Relaxed structures from a DFT study of SiMe3(OMe) adsorbed on hydroxylated monoclinic ZrO2(-111), with 4.5 bridging OH per nm²

They can include metastable forms and reference structures, such as a clean host or a free molecule. Learned potentials proposed many of the starting structures, and made any amorphous part.

A slab (C4H24O79SiZr36), relaxed in r2SCAN+rVV10 with the first 45 atoms held:
144
Lattice="11.9703 0 0 -4.9808 11.1149 0 0 0 31" pbc="T T F"
H 0.136 2.003 5.001
H 6.455 5.707 5.001
H 0.808 9.414 5
H 7.439 2.711 5.131
H 1.79 6.416 5.131
H -3.862 10.115 5.135
O -0.314 2.757 5.399
O 6.005 6.461 5.4
O 0.357 10.167 5.4
O 7.946 3.331 5.665
O 2.297 7.037 5.664
O -3.355 10.739 5.665
O 10.665 0.424 6.316
O 5.014 4.129 6.315
O -0.636 7.834 6.316
O 4.149 0.677 6.63
O 8.146 0.699 6.563
Zr 9.684 2.355 6.648
O -1.501 4.382 6.631
O 2.496 4.404 6.561
Zr 4.033 6.059 6.648
O -3.155 8.109 6.562
O 4.819 8.087 6.63
Zr -1.617 9.764 6.647
Zr 3.741 2.632 7.046
Zr -1.91 6.337 7.046
Zr 4.411 10.042 7.046
Zr 6.226 0.108 7.101
Zr 0.575 3.813 7.1
Zr 6.894 7.518 7.101
O 1.75 2.014 7.175
O 8.07 5.719 7.178
O 2.42 9.424 7.178
Zr 0.501 0.4 7.405
Zr 6.821 4.106 7.405
Zr 1.17 7.811 7.405
O 5.89 2.14 7.743
O 0.24 5.845 7.743
O 6.559 9.55 7.743
O -0.659 2.231 8.026
O 5.661 5.936 8.027
O 0.011 9.641 8.027
O 8.57 3.07 8.241
O 2.919 6.775 8.241
O -2.731 10.48 8.24
O 3.793 3.015 8.977
O -1.862 6.697 8.999
O 4.471 10.429 8.989
O 6.68 0.179 9.304
O 1.023 3.907 9.312
O 7.36 7.595 9.331
O 0.24 0.309 9.545
O 6.569 4.027 9.541
O 0.911 7.724 9.544
Zr 5.566 2.026 9.836
Zr -0.098 5.736 9.85
Zr 6.23 9.443 9.855
O 4.251 0.463 10.038
O 4.92 7.881 10.019
O -1.407 4.164 10.061
Zr -0.274 2.336 10.158
Zr 6.042 6.041 10.172
Zr 0.389 9.741 10.167
Zr 8.612 3.534 10.29
Zr 2.971 7.271 10.254
Zr -2.679 10.954 10.252
O 9.752 1.727 10.44
O 4.086 5.45 10.402
O -1.57 9.124 10.398
Zr 8.42 0.165 10.578
Zr 2.777 3.878 10.564
Zr -2.874 7.556 10.608
O 1.795 1.872 10.85
O 8.101 5.545 10.928
O 2.456 9.292 10.886
O 7.291 1.987 11.068
O 1.653 5.71 11.11
O -3.998 9.395 11.123
O 4.566 2.96 11.398
O -1.097 6.603 11.461
O 5.215 10.315 11.45
O -0.194 2.821 12.186
O 6.09 6.511 12.196
O 0.426 10.151 12.189
O 3.337 7.375 12.396
O -2.312 11.062 12.389
O 8.926 3.607 12.521
O 8.119 0.062 12.685
O 2.456 3.745 12.659
O -3.223 7.434 12.715
Zr 1.556 1.759 12.996
Zr 2.177 9.191 13.031
Zr 7.828 5.462 13.062
O 0.255 0.179 13.257
Zr 4.573 3.24 13.345
Zr 2.153 5.793 13.312
O 0.946 7.58 13.339
Zr -3.559 9.482 13.332
Zr 7.715 2.008 13.428
Zr -1.054 6.96 13.409
Zr 5.251 10.718 13.391
O 6.592 3.852 13.534
O 5.69 1.419 13.559
Zr -1.228 3.566 13.778
O 0.224 5.17 13.819
O 4.179 5.22 13.794
Zr 4.971 7.289 13.777
O -1.478 8.908 13.788
O 6.474 8.911 13.807
Zr -0.693 10.948 13.765
O 9.826 1.61 13.945
O 3.298 1.78 14.147
O -2.326 5.415 14.114
O 3.986 9.209 14.115
O 0.507 2.521 14.714
O 6.642 6.3 14.783
O 1.091 10.068 14.757
O 3.041 6.86 15.04
O -2.666 10.543 15.023
H 6.313 5.494 15.201
H 1.644 10.742 15.182
H 1.003 3.108 15.292
H 1.863 0.193 15.398
H 2.594 7.623 15.423
O 7.636 1.788 15.454
H 6.765 1.935 15.833
H -0.065 6.38 15.865
H -1.637 7.261 15.978
H 10.186 1.687 16.102
O -1.516 3.725 16.139
C -0.922 6.619 16.502
H 7.97 5.821 16.63
C 10.394 2.453 16.84
Si -1.726 5.07 17.172
H -0.629 2.266 17.345
H -0.535 7.218 17.331
C 8.431 5.301 17.472
H 9.574 2.468 17.56
H 7.926 4.341 17.604
H 8.26 5.899 18.37
H 0.226 4.443 18.584
C -0.83 4.663 18.762
H -1.262 3.827 19.311
H -0.871 5.54 19.414

A slab (C4H24O79SiZr36), relaxed in r2SCAN+rVV10 with the first 45 atoms held:
144
Lattice="11.9703 0 0 -4.9808 11.1149 0 0 0 31" pbc="T T F"
H 0.136 2.003 5.001
H 6.455 5.707 5.001
H 0.808 9.414 5
H 7.439 2.711 5.131
H 1.79 6.416 5.131
H -3.862 10.115 5.135
O -0.314 2.757 5.399
O 6.005 6.461 5.4
O 0.357 10.167 5.4
O 7.946 3.331 5.665
O 2.297 7.037 5.664
O -3.355 10.739 5.665
O 10.665 0.424 6.316
O 5.014 4.129 6.315
O -0.636 7.834 6.316
O 4.149 0.677 6.63
O 8.146 0.699 6.563
Zr 9.684 2.355 6.648
O -1.501 4.382 6.631
O 2.496 4.404 6.561
Zr 4.033 6.059 6.648
O -3.155 8.109 6.562
O 4.819 8.087 6.63
Zr -1.617 9.764 6.647
Zr 3.741 2.632 7.046
Zr -1.91 6.337 7.046
Zr 4.411 10.042 7.046
Zr 6.226 0.108 7.101
Zr 0.575 3.813 7.1
Zr 6.894 7.518 7.101
O 1.75 2.014 7.175
O 8.07 5.719 7.178
O 2.42 9.424 7.178
Zr 0.501 0.4 7.405
Zr 6.821 4.106 7.405
Zr 1.17 7.811 7.405
O 5.89 2.14 7.743
O 0.24 5.845 7.743
O 6.559 9.55 7.743
O -0.659 2.231 8.026
O 5.661 5.936 8.027
O 0.011 9.641 8.027
O 8.57 3.07 8.241
O 2.919 6.775 8.241
O -2.731 10.48 8.24
O 3.795 3.019 8.976
O -1.862 6.7 8.998
O 4.471 10.429 8.989
O 6.682 0.179 9.305
O 1.024 3.908 9.31
O 7.36 7.595 9.332
O 0.241 0.31 9.544
O 6.569 4.027 9.542
O 0.911 7.726 9.545
Zr 5.566 2.027 9.837
Zr -0.098 5.736 9.848
Zr 6.23 9.443 9.854
O 4.251 0.463 10.029
O 4.921 7.88 10.017
O -1.408 4.164 10.055
Zr -0.273 2.337 10.159
Zr 6.041 6.04 10.173
Zr 0.389 9.743 10.167
Zr -2.677 10.958 10.249
Zr 8.614 3.533 10.29
Zr 2.97 7.272 10.254
O 9.755 1.724 10.442
O 4.087 5.449 10.404
O -1.569 9.125 10.402
Zr 8.421 0.163 10.581
Zr 2.777 3.879 10.563
Zr -2.874 7.557 10.607
O 1.796 1.875 10.845
O 8.101 5.546 10.929
O 2.457 9.293 10.885
O 7.294 1.984 11.066
O 1.651 5.71 11.107
O -3.997 9.398 11.12
O 4.557 2.948 11.402
O -1.101 6.6 11.46
O 5.216 10.305 11.454
O -0.187 2.835 12.184
O 6.082 6.512 12.201
O 0.431 10.163 12.189
O 3.331 7.375 12.392
O -2.298 11.072 12.383
O 8.944 3.601 12.518
O 8.122 0.061 12.692
O 2.457 3.753 12.661
O -3.221 7.443 12.715
Zr 1.565 1.768 12.991
Zr 2.182 9.191 13.028
Zr 7.823 5.454 13.06
O 0.261 0.189 13.222
Zr 4.579 3.252 13.347
Zr 2.142 5.797 13.308
O 0.939 7.585 13.327
Zr -3.548 9.497 13.318
Zr 7.721 2.014 13.423
Zr -1.061 6.965 13.406
Zr 5.264 10.716 13.394
O 6.588 3.86 13.458
O 5.7 1.428 13.579
Zr -1.228 3.564 13.778
O 0.215 5.18 13.83
O 4.178 5.236 13.781
Zr 4.959 7.264 13.786
O -1.477 8.916 13.794
Zr -0.685 10.959 13.766
O 9.84 1.6 13.939
O 6.503 8.936 13.878
O 3.304 1.786 14.145
O -2.334 5.417 14.115
O 3.999 9.19 14.104
O 0.515 2.521 14.71
O 6.701 6.347 14.775
O 1.095 10.063 14.758
O 3.021 6.858 15.037
O -2.671 10.556 15.019
H 7.192 7.063 15.195
H 1.637 10.736 15.194
H 1.009 3.104 15.292
H 1.86 0.208 15.391
H 2.569 7.62 15.42
O 7.672 1.898 15.45
H 6.827 2.11 15.856
H -0.196 6.386 15.905
H -1.792 7.219 15.987
H 10.278 1.644 16.083
O -1.514 3.691 16.141
H 7.771 5.201 16.539
C -1.071 6.601 16.528
C 10.437 2.412 16.831
Si -1.814 5.012 17.179
H -0.588 2.262 17.352
H -0.715 7.207 17.365
H 9.602 2.386 17.532
C 8.329 5.11 17.473
H 7.971 4.215 17.989
H 8.086 5.971 18.101
H 0.159 4.521 18.614
C -0.914 4.655 18.779
H -1.287 3.779 19.309
H -1.031 5.516 19.443

A slab (C4H24O79SiZr36), relaxed in r2SCAN+rVV10 with the first 45 atoms held:
144
Lattice="11.9703 0 0 -4.9808 11.1149 0 0 0 31" pbc="T T F"
H 0.136 2.003 5.001
H 6.455 5.707 5.001
H 0.808 9.414 5
H 7.439 2.711 5.131
H 1.79 6.416 5.131
H -3.862 10.115 5.135
O -0.314 2.757 5.399
O 6.005 6.461 5.4
O 0.357 10.167 5.4
O 7.946 3.331 5.665
O 2.297 7.037 5.664
O -3.355 10.739 5.665
O 10.665 0.424 6.316
O 5.014 4.129 6.315
O -0.636 7.834 6.316
O 4.149 0.677 6.63
O 8.146 0.699 6.563
Zr 9.684 2.355 6.648
O -1.501 4.382 6.631
O 2.496 4.404 6.561
Zr 4.033 6.059 6.648
O -3.155 8.109 6.562
O 4.819 8.087 6.63
Zr -1.617 9.764 6.647
Zr 3.741 2.632 7.046
Zr -1.91 6.337 7.046
Zr 4.411 10.042 7.046
Zr 6.226 0.108 7.101
Zr 0.575 3.813 7.1
Zr 6.894 7.518 7.101
O 1.75 2.014 7.175
O 8.07 5.719 7.178
O 2.42 9.424 7.178
Zr 0.501 0.4 7.405
Zr 6.821 4.106 7.405
Zr 1.17 7.811 7.405
O 5.89 2.14 7.743
O 0.24 5.845 7.743
O 6.559 9.55 7.743
O -0.659 2.231 8.026
O 5.661 5.936 8.027
O 0.011 9.641 8.027
O 8.57 3.07 8.241
O 2.919 6.775 8.241
O -2.731 10.48 8.24
O 3.795 3.008 8.988
O -1.858 6.718 8.99
O 4.466 10.422 8.988
O 6.683 0.196 9.316
O 1.034 3.898 9.318
O 7.356 7.606 9.319
O 0.243 0.312 9.547
O 6.563 4.02 9.546
O 0.911 7.725 9.544
Zr 5.559 2.027 9.842
Zr -0.093 5.738 9.842
Zr 6.236 9.44 9.851
O 4.245 0.461 10.027
O -1.402 4.169 10.019
O 4.917 7.876 10.018
Zr -0.283 2.337 10.166
Zr 6.039 6.043 10.165
Zr 0.387 9.749 10.168
Zr 8.619 3.558 10.262
Zr 2.969 7.262 10.258
Zr -2.685 10.951 10.273
O 9.74 1.73 10.412
O 4.087 5.43 10.411
O -1.558 9.131 10.416
Zr 8.427 0.161 10.583
Zr 2.773 3.866 10.583
Zr -2.882 7.575 10.599
O 1.778 1.865 10.889
O 8.101 5.582 10.888
O 2.449 9.286 10.881
O 7.3 1.993 11.112
O 1.648 5.702 11.11
O -4 9.4 11.128
O 4.543 2.889 11.435
O -1.109 6.592 11.442
O 5.217 10.316 11.436
O -0.227 2.812 12.198
O 6.086 6.51 12.183
O 0.443 10.228 12.195
O 8.991 3.653 12.395
O 3.339 7.366 12.392
O -2.321 11.049 12.417
O 8.094 0.046 12.69
O 2.436 3.756 12.681
O -3.201 7.461 12.71
Zr 1.527 1.773 13.019
Zr 7.836 5.488 13.027
Zr 2.192 9.188 13.019
Zr 7.772 2.081 13.325
O 6.595 3.878 13.277
Zr 2.115 5.788 13.325
O 0.938 7.585 13.266
O 0.289 0.161 13.353
Zr 4.604 3.27 13.37
Zr -1.047 6.963 13.377
Zr -3.526 9.479 13.424
Zr 5.267 10.659 13.382
O 9.841 1.517 13.789
Zr -1.353 3.529 13.784
O 4.182 5.216 13.793
Zr 4.973 7.244 13.768
O -1.46 8.919 13.83
O 6.465 8.874 13.753
Zr -0.664 10.969 13.785
O 5.845 1.488 13.867
O 0.196 5.194 13.877
O 3.33 1.788 14.101
O -2.321 5.449 14.106
O 3.977 9.174 14.127
O 6.712 6.295 14.749
O 0.402 2.571 14.774
O 1.067 9.977 14.771
O 8.656 3.128 15.041
O 3.003 6.839 15.036
O -2.508 10.651 15.071
H 0.906 3.25 15.237
H 7.215 6.991 15.211
H 1.587 10.617 15.267
H 2.097 0.364 15.392
H 8.194 3.885 15.422
H 2.549 7.601 15.414
H 11.628 0.061 15.749
H -2.446 6.832 15.905
O 8.156 8.365 16
H 5.292 9.996 15.956
H -1.782 8.423 16.417
C 6.146 10.486 16.434
C -2.622 7.731 16.499
Si 7.284 9.216 17.183
H 5.741 11.097 17.247
H 5.551 7.458 17.413
H -2.747 7.419 17.54
H -2.768 10.657 17.77
C 6.261 7.947 18.087
C -3.491 10.064 18.334
H 6.878 7.164 18.535
H 5.686 8.413 18.891
H -2.936 9.367 18.965
H -4.04 10.739 18.996

A slab (C4H24O79SiZr36), relaxed in r2SCAN+rVV10 with the first 45 atoms held:
144
Lattice="11.9703 0 0 -4.9808 11.1149 0 0 0 31" pbc="T T F"
H 0.136 2.003 5.001
H 6.455 5.707 5.001
H 0.808 9.414 5
H 7.439 2.711 5.131
H 1.79 6.416 5.131
H -3.862 10.115 5.135
O -0.314 2.757 5.399
O 6.005 6.461 5.4
O 0.357 10.167 5.4
O 7.946 3.331 5.665
O 2.297 7.037 5.664
O -3.355 10.739 5.665
O 10.665 0.424 6.316
O 5.014 4.129 6.315
O -0.636 7.834 6.316
O 4.149 0.677 6.63
O 8.146 0.699 6.563
Zr 9.684 2.355 6.648
O -1.501 4.382 6.631
O 2.496 4.404 6.561
Zr 4.033 6.059 6.648
O -3.155 8.109 6.562
O 4.819 8.087 6.63
Zr -1.617 9.764 6.647
Zr 3.741 2.632 7.046
Zr -1.91 6.337 7.046
Zr 4.411 10.042 7.046
Zr 6.226 0.108 7.101
Zr 0.575 3.813 7.1
Zr 6.894 7.518 7.101
O 1.75 2.014 7.175
O 8.07 5.719 7.178
O 2.42 9.424 7.178
Zr 0.501 0.4 7.405
Zr 6.821 4.106 7.405
Zr 1.17 7.811 7.405
O 5.89 2.14 7.743
O 0.24 5.845 7.743
O 6.559 9.55 7.743
O -0.659 2.231 8.026
O 5.661 5.936 8.027
O 0.011 9.641 8.027
O 8.57 3.07 8.241
O 2.919 6.775 8.241
O -2.731 10.48 8.24
O 3.795 3.018 8.976
O -1.863 6.698 8.999
O 4.472 10.427 8.99
O 6.682 0.179 9.305
O 1.022 3.909 9.31
O 7.361 7.595 9.334
O 0.241 0.309 9.545
O 6.569 4.027 9.542
O 0.911 7.725 9.544
Zr 5.566 2.027 9.837
Zr -0.099 5.736 9.849
Zr 6.23 9.444 9.857
O 4.252 0.463 10.033
O 4.921 7.881 10.02
O -1.408 4.164 10.057
Zr -0.273 2.336 10.158
Zr 6.041 6.041 10.174
Zr 0.39 9.742 10.167
Zr -2.677 10.956 10.249
Zr 8.614 3.532 10.291
Zr 2.97 7.272 10.254
O 9.754 1.724 10.44
O 4.086 5.451 10.4
O -1.57 9.124 10.399
Zr 8.423 0.162 10.58
Zr 2.777 3.881 10.561
Zr -2.874 7.556 10.61
O 1.797 1.875 10.843
O 8.101 5.545 10.93
O 2.458 9.293 10.885
O 7.294 1.983 11.068
O 1.65 5.711 11.108
O -3.997 9.397 11.124
O 4.559 2.957 11.398
O -1.1 6.601 11.462
O 5.22 10.31 11.459
O -0.193 2.827 12.185
O 6.08 6.506 12.202
O 0.429 10.152 12.187
O 3.329 7.375 12.392
O -2.301 11.069 12.383
O 8.939 3.596 12.516
O 8.124 0.06 12.69
O 2.456 3.752 12.658
O -3.223 7.439 12.719
Zr 1.568 1.767 12.987
Zr 2.18 9.189 13.029
Zr 7.821 5.449 13.061
O 0.26 0.191 13.238
Zr 4.576 3.251 13.345
Zr 2.141 5.797 13.31
O 0.938 7.584 13.334
Zr -3.549 9.495 13.321
Zr 7.714 2.008 13.415
Zr -1.062 6.959 13.41
Zr 5.261 10.721 13.402
O 5.691 1.423 13.543
O 6.589 3.854 13.479
Zr -1.23 3.555 13.782
O 0.214 5.179 13.831
O 4.176 5.236 13.778
Zr 4.958 7.264 13.787
O -1.478 8.911 13.794
Zr -0.686 10.955 13.763
O 6.501 8.937 13.879
O 9.827 1.607 13.962
O 3.305 1.785 14.145
O -2.337 5.405 14.116
O 3.999 9.191 14.104
O 0.534 2.534 14.698
O 6.7 6.348 14.774
O 1.1 10.076 14.754
O 3.025 6.859 15.037
O -2.663 10.555 15.019
H 7.191 7.06 15.2
H 1.647 10.758 15.174
H 1.016 3.122 15.286
H 1.874 0.211 15.39
O 7.602 1.802 15.443
H 2.575 7.619 15.423
H 6.741 1.996 15.822
H -0.248 6.339 15.923
H -1.846 7.163 16.006
O -1.473 3.651 16.167
H 11.093 1.682 16.268
H 7.738 5.118 16.488
C -1.121 6.552 16.549
H 9.38 1.968 16.675
C 10.4 2.334 16.79
Si -1.857 4.956 17.195
C 8.276 4.988 17.428
H -0.766 7.162 17.383
H 10.689 2.402 17.838
H 7.945 4.046 17.875
H 7.981 5.795 18.105
H 0.044 4.43 18.725
C -1.019 4.657 18.843
H -1.473 3.864 19.437
H -1.088 5.578 19.429
